Relaxed structures from a DFT study of gaseous Bi(NH2)2; name: diamidobismuth

They can include metastable forms and fragments. An ion may have rearranged or come apart. Learned potentials proposed many of the starting structures.

The neutral form of Bi(NH2)2 (1 Bi, 4 H and 2 N atoms, doublet), relaxed in ωB97X-D3(BJ):
7
pbc="F F F"
Bi 0.805 1.116 -0.303
N -0.829 0.111 -1.213
H -1.065 0.458 -2.135
H -0.649 -0.884 -1.284
N 0.687 -0.309 1.267
H 1.309 -0.119 2.043
H -0.258 -0.375 1.626

The cation of Bi(NH2)2 (1 Bi, 4 H and 2 N atoms, charge +1, singlet), relaxed in ωB97X-D3(BJ):
7
pbc="F F F"
Bi 0.781 1.094 -0.298
N -0.657 0.125 -1.328
H -0.938 0.417 -2.254
H -1.169 -0.68 -0.997
N 0.672 -0.103 1.322
H 1.258 0.042 2.133
H 0.052 -0.894 1.421

The anion of Bi(NH2)2 (1 Bi, 4 H and 2 N atoms, charge -1, singlet), relaxed in ωB97X-D3(BJ):
7
pbc="F F F"
Bi 1.319 0.349 -0.774
N -0.751 0.109 -1.515
H -1.096 -0.819 -1.297
H -1.367 0.768 -1.053
N 0.986 -0.047 1.377
H 0.315 0.613 1.754
H 0.595 -0.973 1.507
